Crystal record: Ta5Ge2C3 (R-3m)

Ta5Ge2C3 was derived from Ta5Ga2C3 (R-3m; itself a constructed crystal) by replacing Ga by Al, then replacing Al by Ge.

Structure relaxed by r2SCAN in the program VASP. Relaxed separately: the machine-learned potential PET-OMAD-S.

Computing times, on virtual CPUs of a shared AMD EPYC server
Method | k-points | One run
r2SCAN (VASP) | 12×12×12 | 4.2 min on 16 CPUs
PET-OMAD-S | n/a | under 1 s on 1 CPU
One run is the wall time to compute the 10-atom cell from scratch, at fixed geometry with those k-points, plus any analysis of its bands, orbitals and charges, which differs between methods.

The formation energy's elemental references include diamond-cubic C. The density of states is a broadened average over interpolated bands, and can be 20% or more from the value at the Fermi level itself.

The crystal is trigonal (R-3m). Its primitive cell in fractional coordinates:
a, b, c = 3.211, 3.211, 15.264 Å; α, β, γ = 90°, 96.04°, 120°
C 0 0.5 0.5
C 0.7234 0.3617 0.0851
C 0.2766 0.6383 0.9149
Ge 0.1952 0.0976 0.2928
Ge 0.8048 0.9024 0.7072
Ta 0 0 0
Ta 0.385 0.1925 0.5775
Ta 0.615 0.8075 0.4225
Ta 0.5582 0.2791 0.8373
Ta 0.4418 0.7209 0.1627

Method | Formation energy (eV/atom) | Volume per atom (Å³) | Bulk modulus (GPa) | Density of states at E_F (states/eV per atom)
r2SCAN | −0.557 | 13.53 | n/a | 0.43
PET-OMAD-S | −0.588 | 13.30 | 213 | n/a

It has no band gap in r2SCAN, and the states at the Fermi level are mainly Ta d.

At 0 K, PET-OMAD-S finds no imaginary vibration in a supercell of 40 atoms.